Relaxed surfaces of Bi4Ti3O12 (I-43d)

Miller indices refer to the conventional cell with roughly a = 10.7 Å. A slab's termination, or an adsorbate's site, needn't be the most stable one. Unless it was free, the lattice is the bulk crystal's, which may come from another functional.

A (110) slab (16 Bi, 48 O and 12 Ti atoms), relaxed in r2SCAN with the first 40 atoms held:
76
Lattice="9.3431 0 0 -3.1144 8.8087 0 0 0 31.3211" pbc="T T F"
Bi 5.669 3.784 11.846
Bi 4.112 8.189 11.846
O 6.781 5.566 12.285
O 3.26 0.087 12.528
Ti 2.336 4.955 12.8
O 4.1 4.618 13.049
O 2.11 6.747 12.967
Bi 0.998 1.411 13.216
O 6.375 8.255 13.337
O 6.375 0.467 13.488
Ti -2.336 6.607 13.753
O 1.43 3.964 14.019
O -0.571 6.56 14.17
Bi 0.998 8.018 14.29
O -0.571 2.036 14.539
O 6.101 3.203 14.458
Ti 7.007 1.652 14.707
O 2.11 0.901 14.979
O 6.101 6.047 15.221
Bi 0.121 4.404 15.661
Bi 4.793 4.404 15.661
O 1.43 6.047 16.1
O 6.781 0.901 16.343
Ti 2.336 1.652 16.614
O 4.1 2.036 16.782
O 1.43 3.203 16.863
Bi 5.669 8.018 17.031
O 4.1 6.56 17.151
O 6.101 3.964 17.302
Ti 2.336 6.607 17.568
O 1.703 0.467 17.833
O 1.703 8.255 17.984
Bi 5.669 1.411 18.105
O -0.571 4.618 18.272
O 6.781 6.747 18.354
Ti 7.007 4.955 18.521
O 7.932 0.087 18.793
O 2.11 5.566 19.036
Bi 0.998 3.784 19.475
Bi -0.559 8.189 19.475
O 4.284 6.233 7.602
Bi 3.382 8.381 8.392
O 7.487 1.38 8.482
O 7.172 6.03 8.886
Ti 5.337 6.035 8.972
O 0.789 2.438 9.418
Bi 2.574 3.569 9.416
O 4.882 7.682 9.695
Ti 8.432 2.139 9.858
O -0.187 7.934 9.858
O 4.715 4.75 10.162
O 7.689 3.721 10.381
O 3.556 2.087 10.466
Bi -0.91 5.81 10.47
O 2.509 8.767 10.453
Ti 3.795 0.294 10.806
O 1.793 4.53 11.112
O 8.308 1.174 11.416
O 3.637 1.174 19.905
O 6.465 4.53 20.21
Ti 8.467 0.294 20.515
O 8.228 2.087 20.855
O 3.017 3.721 20.94
Bi 3.762 5.81 20.851
O -2.162 8.767 20.868
O 0.043 4.75 21.159
Ti 3.761 2.139 21.463
O 4.484 7.934 21.463
O 0.211 7.682 21.626
O 5.461 2.438 21.903
Bi 7.245 3.569 21.905
Ti 0.665 6.035 22.35
O 2.501 6.03 22.435
O 2.815 1.38 22.839
Bi -1.289 8.381 22.929
O -0.388 6.233 23.72

A (210) slab (40 Bi, 120 O and 30 Ti atoms), relaxed in r2SCAN with the first 92 atoms held:
190
Lattice="10.7885 0 0 0 24.1237 0 0 0 28.9867" pbc="T T F"
O 4.03 16.181 11.537
Bi 9.06 19.393 11.648
O 6.727 3.615 11.704
O 3.441 10.677 11.8
O 7.723 13.586 12.012
Bi 9.82 14.041 11.987
Ti 4.046 0 12.081
Ti 2.697 9.046 12.081
Ti 6.743 12.062 12.081
Ti 2.697 15.077 12.081
Bi 9.82 10.083 12.175
O 7.723 10.537 12.15
O 3.441 13.447 12.362
Bi 9.06 4.731 12.514
O 6.727 20.508 12.458
O 4.03 7.943 12.625
Ti 5.394 19.299 12.684
O 9.456 21.167 12.787
Bi 6.363 15.774 12.854
O 5.026 22.863 12.94
O 7.348 1.056 13.021
O 0.368 4.756 12.969
O 4.651 5.106 13.108
O 0.744 23.184 13.137
O 8.459 16.027 13.232
Bi 7.122 22.484 13.193
O 3.065 0.859 13.342
O 6.759 7.614 13.284
O 1.365 9.273 13.29
O 6.138 17.826 13.438
Bi 1.728 18.526 13.381
O 10.045 11.781 13.466
O 5.762 12.131 13.605
O 1.954 15.831 13.554
O 10.42 18.148 13.634
Bi 0.969 1.112 13.72
O 4.062 19.843 13.788
O 9.424 8.944 13.949
Ti 0 21.711 13.89
Bi 3.666 12.156 14.06
O 1.333 20.502 14.117
O 8.835 3.44 14.212
O 2.329 6.349 14.424
Bi 4.425 6.804 14.4
Ti 8.091 1.809 14.493
Ti 1.349 4.825 14.493
Ti 8.091 7.84 14.493
Ti 9.44 16.887 14.493
Bi 4.425 2.846 14.587
O 2.329 3.3 14.562
O 8.835 6.21 14.774
O 1.333 13.271 14.87
Bi 3.666 21.618 14.927
O 9.424 0.706 15.038
Ti 0 12.062 15.096
O 4.062 13.93 15.199
Bi 0.969 8.537 15.266
O 10.42 15.626 15.353
O 1.954 17.942 15.433
O 5.762 21.642 15.381
O 6.138 15.947 15.549
O 10.045 21.992 15.521
O 3.065 8.79 15.645
Bi 1.728 15.247 15.606
O 1.365 0.377 15.696
O 6.759 2.036 15.703
O 0.744 10.589 15.85
Bi 7.122 11.289 15.793
O 8.459 17.746 15.754
O 4.651 4.544 15.878
O 0.368 4.894 16.018
O 7.348 8.594 15.966
O 5.026 10.91 16.046
Bi 6.363 17.999 16.133
O 9.456 12.606 16.2
Ti 5.394 14.474 16.303
O 4.03 1.707 16.361
Bi 9.06 4.918 16.472
O 6.727 13.265 16.529
O 3.441 20.326 16.625
O 7.723 23.236 16.837
Bi 9.82 23.69 16.812
Ti 2.697 0.603 16.906
Ti 4.046 9.649 16.906
Ti 2.697 18.696 16.906
Ti 6.743 21.711 16.906
Bi 9.82 19.732 16.999
O 7.723 20.187 16.975
O 3.441 23.096 17.187
O 6.727 6.034 17.282
Bi 9.06 14.38 17.339
O 4.03 17.592 17.45
Bi 9.424 24.118 7.58
O 7.708 16.652 7.993
Bi 8.726 18.884 8.089
O 10.758 18.899 8.066
O 0.535 13.57 8.172
O 7.613 23.171 8.167
Bi 1.309 9.018 8.533
O 10.479 10.467 8.494
O 10.714 7.539 8.651
O 9.459 1.61 8.781
Bi 0.533 15.456 8.941
Ti 0.357 11.985 9.15
O 10.037 22.829 9.142
O 7.715 7.142 9.208
O 2.022 11.299 9.338
O 1.847 20.853 9.262
Ti 1.179 19.298 9.461
Ti 8.052 16.273 9.649
O 2.334 17.803 9.584
Ti 8.299 22.313 9.618
O 8.448 20.443 9.687
Ti 9.359 7.027 9.799
Bi 4.373 17.378 9.813
O 1.022 3.338 9.892
O 8.991 17.82 9.902
O 9.495 15.08 10.022
Ti 10.542 2.118 10.244
Bi 3.693 12.229 10.412
O 9.961 5.435 10.473
O 1.88 8.575 10.522
O 5.761 11.921 10.583
O 3.545 4.309 10.701
O 10.335 12.424 10.73
O 1.497 14.88 10.735
Bi 1.549 5.108 10.772
O 5.763 6.219 10.802
O 6.634 16.353 10.784
Bi 1.079 22.663 10.795
O 0.563 0.635 10.862
O 3.03 23.234 10.871
Bi 7.115 1.698 11.035
Bi 6.723 8.055 11.057
O 4.698 18.95 11.051
O 0.323 19.437 11.11
O 7.659 22.972 11.12
O 5.077 1.192 11.273
O 8.965 8.032 11.321
Ti 5.16 4.711 11.449
O 9.464 2.733 11.534
Ti 5.16 4.938 17.537
O 9.464 6.916 17.453
O 8.965 1.618 17.665
O 5.077 8.457 17.714
Bi 6.723 1.594 17.93
O 7.659 10.801 17.867
O 0.323 14.337 17.877
O 4.698 14.823 17.936
Bi 7.115 7.951 17.951
O 0.563 9.014 18.125
O 3.03 10.539 18.116
O 5.763 3.431 18.184
Bi 1.549 4.542 18.215
Bi 1.079 11.11 18.192
O 6.634 17.42 18.203
O 3.545 5.34 18.286
O 1.497 18.893 18.252
O 10.335 21.349 18.257
O 5.761 21.852 18.404
O 1.88 1.074 18.465
O 9.961 4.215 18.514
Bi 3.693 21.544 18.575
Ti 10.542 7.531 18.743
O 9.495 18.693 18.965
O 1.022 6.311 19.095
O 8.991 15.953 19.085
Ti 9.359 2.622 19.187
Bi 4.373 16.396 19.174
O 8.448 13.33 19.3
Ti 8.052 17.5 19.338
Ti 8.299 11.46 19.369
O 2.334 15.97 19.403
Ti 1.179 14.475 19.525
O 2.022 22.474 19.648
O 1.847 12.92 19.724
O 7.715 2.507 19.779
O 10.037 10.945 19.845
Ti 0.357 21.788 19.837
Bi 0.533 18.317 20.045
O 9.459 8.039 20.206
O 10.714 2.111 20.335
Bi 1.309 0.631 20.454
O 10.479 23.306 20.492
O 7.613 10.603 20.82
O 0.535 20.204 20.814
Bi 8.726 14.89 20.898
O 10.758 14.874 20.921
O 7.708 17.121 20.994
Bi 9.424 9.655 21.407

A (321) slab (32 Bi, 96 O and 24 Ti atoms), relaxed in r2SCAN with the first 71 atoms held:
152
Lattice="9.3431 0 0 -3.1144 23.3057 0 0 0 28.2868" pbc="T T F"
O 3.26 19.033 11.693
O 4.818 14.425 11.845
O 1.43 23.184 11.832
O 1.43 8.414 11.885
Bi 0.998 20.51 11.91
O 6.781 6.068 12.147
O 6.101 9.277 12.051
O 6.781 12.251 12.134
Ti 2.336 6.867 12.158
O 4.1 7.285 12.191
O -0.128 2.24 12.287
O 6.375 19.706 12.475
O 6.101 22.609 12.496
O 0.553 15.807 12.553
Bi -0.559 13.98 12.721
O 0.146 18.692 12.667
O -0.571 10.212 12.754
O 5.224 17.146 12.811
Ti 7.007 10.612 12.879
O -0.571 21.533 12.955
O 4.544 2.528 13.117
Bi 3.235 0.832 13.239
Bi 7.907 0.832 13.239
O 2.11 11.358 13.165
Ti 5.45 15.398 13.239
Ti -2.336 21.225 13.239
Bi -0.559 4.695 13.351
Bi 5.669 7.127 13.645
O 7.215 15.161 13.585
Ti 0.779 17.271 13.6
Bi 4.112 18.78 13.645
O 1.703 6.146 13.698
O 2.11 20.604 13.742
O 7.215 3.357 13.942
O 2.543 17.363 14.009
O 4.818 5.231 14.175
Bi 0.998 9.819 14.163
Ti 5.45 3.537 14.32
O 6.375 10.71 14.576
O 7.932 6.102 14.729
O 4.544 14.861 14.716
O 4.544 0.091 14.769
Bi 4.112 12.186 14.793
O -0.128 0.953 14.935
O 0.553 3.927 15.017
O -2.562 21.051 15.03
Ti 2.336 21.849 15.041
O 4.1 22.267 15.074
O -0.128 17.223 15.17
O 3.667 7.484 15.437
O 0.146 11.383 15.359
O -0.128 14.286 15.38
O 3.26 10.369 15.55
O 2.543 1.889 15.637
Bi 2.555 5.657 15.605
O -1.005 8.823 15.694
Ti 0.779 2.289 15.762
O 2.543 13.21 15.839
O 5.224 3.034 16.048
O 4.544 17.51 16
Ti -0.779 7.075 16.123
Ti 0.779 12.901 16.123
Bi -1.436 15.815 16.123
Bi 3.235 15.815 16.123
Bi -0.559 19.677 16.235
O 0.986 6.838 16.468
Ti 3.893 8.948 16.483
Bi 7.226 10.457 16.528
Bi 5.669 22.11 16.528
O 5.224 12.281 16.625
O 1.703 21.129 16.581
O -2.109 18.835 7.356
Bi 2.218 21.257 7.566
O 0.414 20.358 7.72
O -1.906 14.532 8.023
Bi 6.235 17.24 8.082
O -2.312 21.56 8.315
Ti -1.278 20.145 8.376
O 1.718 22.72 8.904
O 3.259 20.121 8.964
Bi 0.819 5.446 9.072
Ti -0.917 15.136 9.263
O 0.938 15.171 9.297
O -1.515 16.885 9.371
O 3.154 17.159 9.432
O 5.949 4.981 9.696
O 5.986 7.87 9.717
O 0.081 3.704 9.756
O 5.637 18.417 9.82
O 0.641 0.686 9.93
O -0.67 6.636 9.863
Ti 3.785 18.71 9.987
O 5.252 2.152 10.105
O -1.133 19.752 10.194
Bi 5.902 22.188 10.153
Ti 5.446 0.363 10.317
Ti 6.828 6.307 10.315
O 1.33 10.728 10.326
O 7.193 0.004 10.525
Bi 5.772 13.149 10.53
Ti 0.778 2.286 10.721
O 2.103 5.83 10.694
Bi 4.557 8.951 10.682
Bi -0.054 9.295 10.753
O -1.578 14.328 10.835
Bi 2.246 15.605 10.798
O 4.2 11.497 10.94
O 2.517 2.655 11.041
Bi 4.396 3.696 11.09
O 1.928 13.456 11.271
Ti 2.422 11.779 11.415
Bi -1.983 18.2 11.363
O -2.16 18.249 16.625
O 5.653 9.139 16.777
O 4.898 20.175 17.102
Ti 5.503 18.504 17.22
Bi 3.902 1.365 17.363
O 0.081 2.663 17.434
O 7.781 6.492 17.515
O -1.538 20.999 17.536
Bi 6.737 3.815 17.647
O 0.1 15.804 17.634
O 3.174 5.884 17.719
O 4.37 15.063 17.832
O 3.771 22.71 17.824
O 0.446 12.942 17.885
O 7.209 14.341 17.926
O 2.95 8.697 18.017
Ti 5.508 13.525 18
O 0.285 18.824 18.025
O 1.84 0.668 18.226
O 3.149 3.078 18.514
O 2.614 17.046 18.49
O 6.078 2.061 18.62
Bi 1.787 7.119 18.737
Ti 0.777 17.229 18.679
Bi 2.498 21.232 18.715
O 0.905 22.548 18.737
O 5.385 17.699 18.883
Ti -0.931 22.179 18.883
O 5.533 4.811 19.001
Ti 3.733 4.735 19.065
Bi -0.456 14.361 19.209
Ti 6.97 0.528 19.308
Bi 0.904 2.176 19.316
O 5.359 13.006 19.562
Bi 4.166 16.262 19.595
O 8.671 0.903 19.716
O 0.229 16.447 20.149
O 2.73 5.664 20.215
O -1.494 21.914 20.401
O 3.106 22.684 20.375

A (211) slab (24 Bi, 72 O and 18 Ti atoms), relaxed in r2SCAN with the first 46 atoms held:
114
Lattice="9.3431 0 0 0 15.2572 0 0 0 27.979" pbc="T T F"
Bi 2.555 2.444 11.583
Bi 7.226 5.185 11.583
Bi 5.669 0 11.754
O 7.932 1.491 11.82
O 3.26 6.138 11.82
Bi 0.998 7.629 11.754
O 6.101 9.801 11.934
O 1.43 13.085 11.934
Bi 0.121 11.443 12.374
Bi 4.793 11.443 12.374
O 1.703 0.682 12.462
O 6.375 6.947 12.462
O 8.772 8.831 12.588
O 4.1 14.055 12.588
O 4.818 1.642 12.841
O 0.146 5.987 12.841
Ti 7.007 8.582 12.925
Ti 2.336 14.304 12.925
O 0.553 3.132 13.275
O 5.224 4.496 13.275
O 2.11 8.068 13.536
O 6.781 14.818 13.536
Bi 8.784 1.37 13.785
Bi 4.112 6.258 13.785
Ti 5.45 2.861 14.026
Ti 0.779 4.768 14.026
O 1.43 11.004 14.016
O 6.101 11.882 14.016
O 7.215 2.693 14.41
O 2.543 4.935 14.41
O 4.1 9.952 14.529
O 8.772 12.934 14.529
Ti 2.336 9.536 14.577
Ti 7.007 13.35 14.577
O 6.781 8.75 14.717
O 2.11 14.136 14.717
O 4.544 2.612 15.577
O 9.216 5.017 15.577
Bi 5.669 10.073 15.988
Bi 0.998 12.813 15.988
Bi 4.112 0 16.159
Bi 8.784 7.629 16.159
O 1.703 9.119 16.225
O 6.375 13.767 16.225
O 9.216 2.173 16.338
O 4.544 5.456 16.338
Bi 2.278 7.763 7.359
Bi 6.949 15.123 7.359
O 2.721 2.541 7.519
O 7.393 5.087 7.519
O 5.371 1.132 7.779
O 0.7 6.497 7.779
O 7.216 7.955 8.005
O 2.545 14.931 8.005
Ti 3.529 1.054 8.298
Bi 1.246 3.725 8.297
Bi 5.917 3.904 8.297
Ti 8.201 6.574 8.298
O 1.55 9.374 8.316
O 6.221 13.512 8.316
O 8.15 0.474 8.975
O 3.478 7.155 8.975
O 6.895 10.661 9.115
O 2.223 12.224 9.115
O 7.356 3.176 9.59
O 2.685 4.452 9.59
Ti 2.34 10.488 9.568
Ti 7.011 12.398 9.568
Bi 5.922 8.98 9.729
O 4.088 10.064 9.719
O 8.759 12.822 9.719
Bi 1.251 13.906 9.729
O 0.82 2.45 10.009
O 5.491 5.179 10.009
O 3.54 1.278 10.11
O 8.212 6.351 10.11
Ti 8.404 1.822 10.154
Ti 3.732 5.807 10.154
O 1.487 10.222 11.13
O 6.159 12.664 11.13
Bi 7.786 3.765 16.705
Bi 3.114 3.864 16.705
O 2.502 1.317 16.783
O 7.174 6.311 16.783
O 4.902 8.286 16.935
O 0.231 14.6 16.935
O 3.624 10.883 16.967
O 8.295 12.002 16.967
O 7.756 9.15 17.258
O 3.085 13.736 17.258
Ti 0.825 0.999 17.375
Ti 5.496 6.629 17.375
O 5.042 0.475 18.026
O 0.371 7.154 18.026
Ti 8.489 10.621 18.198
Ti 3.818 12.265 18.198
O 4.503 3.423 18.267
O 9.175 4.206 18.267
Bi 2.646 9.511 18.319
Bi 7.318 13.375 18.319
O 0.893 10.555 18.368
O 5.564 12.331 18.368
O 7.263 2.437 18.649
O 2.592 5.191 18.649
Ti 5.492 1.981 18.941
Ti 0.82 5.648 18.941
O 0.691 1.566 19.119
O 5.363 6.062 19.119
O 3.159 11.313 19.53
O 7.831 11.573 19.53
Bi 8.845 2.999 20.035
Bi 4.173 4.63 20.035
O 5.153 2.452 20.587
O 0.481 5.177 20.587

A (332) slab (40 Bi, 120 O and 30 Ti atoms), relaxed in r2SCAN with the first 84 atoms held:
190
Lattice="15.2572 0 0 0 17.8906 0 0 0 28.2314" pbc="T T F"
Ti 10.489 6.912 11.735
O 1.121 8.411 11.681
Ti 4.768 15.858 11.735
O 14.136 17.356 11.681
O 5.456 2.383 11.894
O 9.801 11.328 11.894
Bi 0 1.919 11.95
Bi 0 10.864 11.95
O 8.311 2.881 12.218
Bi 13.887 5.629 12.185
O 6.947 11.826 12.218
Bi 1.37 14.575 12.185
Ti 6.675 3.659 12.31
Ti 8.582 12.605 12.31
O 2.324 5.985 12.838
O 12.934 14.931 12.838
Bi 3.814 1.461 12.922
Bi 11.443 10.406 12.922
O 0.439 3.763 12.953
O 14.818 12.709 12.953
O 6.138 8.8 13.194
O 9.119 17.745 13.194
O 13.615 1.712 13.316
Bi 2.444 8.069 13.335
O 1.642 10.658 13.316
Bi 12.813 17.014 13.335
O 1.203 0.963 13.448
O 14.055 9.909 13.448
O 10.761 2.28 13.493
O 12.564 4.571 13.501
O 10.24 6.887 13.532
O 4.496 11.225 13.493
O 2.693 13.517 13.501
O 5.017 15.833 13.532
O 3.375 3.408 13.706
Ti 1.907 4.473 13.748
O 11.882 12.354 13.706
Ti 13.35 13.418 13.748
Ti 12.396 2.846 14.035
O 6.508 4.345 13.981
Ti 2.861 11.792 14.035
O 8.75 13.29 13.981
O 13.085 7.262 14.194
O 2.173 16.207 14.194
Bi 7.629 6.798 14.25
Bi 7.629 15.743 14.25
Bi 8.999 1.563 14.485
O 0.682 7.76 14.519
Bi 6.258 10.509 14.485
O 14.575 16.705 14.519
Ti 14.304 8.539 14.61
Ti 0.954 17.484 14.61
O 5.305 1.919 15.138
O 9.952 10.865 15.138
Bi 11.443 6.34 15.222
Bi 3.814 15.285 15.222
O 8.068 8.643 15.253
O 7.189 17.588 15.253
O 1.491 4.734 15.494
O 13.767 13.679 15.494
Bi 5.185 4.003 15.635
O 5.987 6.592 15.616
Bi 10.073 12.948 15.635
O 9.27 15.537 15.616
O 8.831 5.843 15.748
O 6.426 14.788 15.748
O 10.322 0.505 15.801
O 12.645 2.821 15.832
O 3.132 7.159 15.793
O 4.935 9.451 15.801
O 2.612 11.767 15.832
O 12.125 16.104 15.793
Ti 5.721 0.407 16.048
O 11.004 8.287 16.007
Ti 9.536 9.352 16.048
O 4.253 17.233 16.007
O 1.121 0.279 16.281
Ti 4.768 7.725 16.335
O 14.136 9.224 16.281
Ti 10.489 16.671 16.335
O 9.801 3.196 16.494
O 5.456 12.141 16.494
Bi 0 2.732 16.55
Bi 0 11.677 16.55
Bi 15.065 1.412 7.396
Bi 0.192 10.358 7.396
O 14.067 3.024 8.092
O 1.19 11.969 8.092
O 12.578 5.652 8.321
O 2.68 14.598 8.321
O 1.605 1.565 8.42
O 13.652 10.51 8.42
O 14.245 0.109 8.757
O 1.012 9.054 8.757
O 4.615 1.245 8.984
O 10.642 10.19 8.984
Ti 12.841 3.969 9.079
Ti 2.416 12.915 9.079
O 3.474 3.922 9.165
Bi 12.796 7.465 9.182
O 11.783 12.867 9.165
Bi 2.461 16.41 9.182
O 11.248 3.259 9.26
O 4.009 12.205 9.26
Ti 3.068 2.237 9.351
Ti 12.189 11.183 9.351
Bi 7.671 6.058 9.718
Bi 7.586 15.003 9.718
O 2.251 6.458 9.794
O 13.006 15.403 9.794
O 14.634 6.951 9.929
O 0.623 15.896 9.929
Ti 1.038 7.744 10.006
Ti 14.219 16.69 10.006
Bi 6.242 1.077 10.222
Bi 9.015 10.022 10.222
O 7.35 7.956 10.493
O 7.907 16.902 10.493
O 10 1.126 10.721
O 5.257 10.072 10.721
O 13.477 4.063 10.793
O 1.78 13.008 10.793
Bi 3.587 5.366 10.932
O 9.372 5.737 10.852
Bi 11.67 14.311 10.932
O 5.885 14.682 10.852
O 6.485 4.942 10.969
O 8.772 13.887 10.969
O 2.691 1.99 11.121
O 12.206 6.673 11.117
O 12.566 10.935 11.121
O 3.052 15.619 11.117
O 4.553 7.269 11.244
O 10.119 8.595 11.209
O 10.704 16.214 11.244
O 5.138 17.54 11.209
Bi 10.357 3.073 11.329
Bi 4.9 12.018 11.329
Ti 5.79 8.528 11.452
Ti 9.467 17.474 11.452
O 6.996 3.465 16.587
O 8.261 12.41 16.587
O 13.045 6.66 16.807
O 2.212 15.605 16.807
Bi 1.231 6.462 16.852
Bi 14.026 15.407 16.852
Ti 8.564 4.416 16.956
Ti 6.693 13.362 16.956
Bi 11.515 2.437 17.636
O 14.904 4.621 17.558
Bi 3.742 11.382 17.636
O 0.353 13.566 17.558
O 6.146 0.964 17.708
O 9.111 9.909 17.708
O 1.686 2.54 17.792
O 4.643 3.564 17.799
O 13.571 11.486 17.792
O 10.614 12.509 17.799
O 13.848 2.037 18.066
Ti 13.343 5.446 18.128
O 4.769 7.764 18.146
O 1.409 10.983 18.066
Ti 1.914 14.391 18.128
O 10.489 16.709 18.146
O 11.854 4.38 18.22
O 1.9 8.129 18.21
Bi 13.114 8.598 18.233
O 3.403 13.325 18.22
O 13.357 17.074 18.21
Bi 2.144 17.544 18.233
O 2.492 5.571 18.349
O 12.765 14.516 18.349
Ti 2.89 3.709 18.604
Ti 12.367 12.654 18.604
Bi 6.405 2.829 18.692
O 8.237 4.368 18.669
Bi 8.852 11.774 18.692
O 7.02 13.314 18.669
Ti 14.039 0.594 19.194
Ti 1.218 9.54 19.194
O 13.523 6.732 19.336
O 1.735 15.677 19.336
O 0.51 0.245 19.4
O 14.747 9.19 19.4
Bi 3.331 7.345 19.61
Bi 11.927 16.29 19.61
O 3.259 3.357 20.176
O 11.998 12.302 20.176
O 12.733 0.346 20.402
O 2.524 9.292 20.402

A (310) slab (24 Bi, 72 O and 18 Ti atoms), relaxed in r2SCAN with the first 45 atoms held:
114
Lattice="10.7885 0 0 -5.3942 17.058 0 0 0 26.3565" pbc="T T F"
O 1.954 13.321 11.108
O 4.03 5.381 11.304
Bi 9.06 2.186 11.648
O -0.744 9.3 11.594
O 5.762 9.666 11.682
O 1.365 6.792 11.774
Ti -1.349 14.499 11.888
O 6.759 5.149 12.002
O 0.368 2.275 12.095
Bi 3.666 9.755 12.128
O 4.651 2.641 12.183
O -1.365 6.559 12.473
O 1.954 15.677 12.669
O 1.333 10.974 12.772
O -0.368 13.373 12.917
O 4.062 11.672 13.005
O -2.329 15.528 13.015
O 6.138 13.719 13.066
Bi 4.425 4.505 13.222
Ti 8.091 5.544 13.168
Ti 0 9.808 13.168
Bi 1.728 13.034 13.222
O 2.329 4.058 13.31
Bi -4.425 15.832 13.354
O 8.835 1.148 13.512
Ti 1.349 2.559 13.594
O 8.835 3.97 13.676
Bi 0.969 6.343 13.834
O 2.329 1.059 13.878
Bi 4.425 0.613 13.967
Bi 7.122 9.142 13.967
Ti 5.394 12.367 14.021
Ti 2.697 16.632 14.021
O 0.744 8.457 14.122
O 3.065 6.647 14.173
O -1.333 10.503 14.183
O 5.026 8.803 14.271
O 6.727 11.202 14.416
O 7.348 6.498 14.519
O 4.03 15.616 14.716
O 4.651 2.476 15.005
O 0.368 2.843 15.093
Bi -1.728 12.421 15.06
O 1.365 17.027 15.186
Ti 4.046 7.676 15.3
O 8.092 4.518 7.874
O -0.448 6.317 8.309
O 5.521 15.62 8.431
Ti -1.033 4.673 8.519
Bi 3.6 9.315 8.543
O 5.618 9.326 8.71
O 0.117 3.22 8.83
O 0.918 11.889 8.901
O 3.792 13.328 8.948
O 2.142 5.29 9.323
O 3.973 2.307 9.39
Bi 5.77 13.867 9.469
Bi 6.929 5.198 9.604
O -2.805 10.669 9.721
Ti 2.429 12.353 9.681
O 1.461 0.847 9.819
Ti -5.253 16.812 9.844
Bi 1.912 3.025 9.951
O 6.719 3.194 10.03
O 3.41 8.028 10.089
Ti 6.794 9.349 10.114
O 7.709 7.833 10.229
O 3.321 10.734 10.163
O 9.022 5.083 10.279
Bi -1.01 11.513 10.34
Bi -0.928 7.168 10.396
Ti 5.328 2.193 10.526
Bi 1.72 15.99 10.54
O 9.312 0.37 10.57
Ti 2.719 6.324 10.567
O -2.163 13.279 10.802
O -0.291 15.423 10.847
O 6.379 0.752 11.073
O 5.884 15.423 11.072
Bi 9.011 3.079 15.508
O 0.353 12.377 15.702
O 4.699 12.854 15.692
O -4.132 15.313 15.698
O -1.328 16.639 15.983
O 7.386 8.979 16.058
O -1.43 5.018 16.238
O 6.713 4.117 16.3
O 5.109 6.667 16.258
O 3.149 8.886 16.476
Bi 4.485 14.745 16.534
Ti 5.334 2.95 16.637
Bi 7.203 6.175 16.588
Bi 0.612 8.952 16.591
O 0.713 6.951 16.736
O 2.283 14.369 16.743
Ti -2.929 16.071 16.834
Bi 4.464 10.559 16.904
Bi 1.992 2.651 16.976
Bi 0.555 16.531 17.05
O -2.319 11.788 17.086
Ti 1.426 12.817 17.123
Ti -2.886 9.934 17.448
O 6.017 1.465 17.484
O 1.782 0.403 17.634
O 3.915 3.502 17.551
Ti -0.214 5.492 17.609
O 2.676 11.566 17.563
O -1.234 9.282 17.835
O 0.754 3.908 18.001
O -2.294 14.75 17.971
O 6.31 10.242 18.289
O 0.196 13.166 18.443
O -1.209 6.034 18.806
Bi -1.803 12.957 18.817
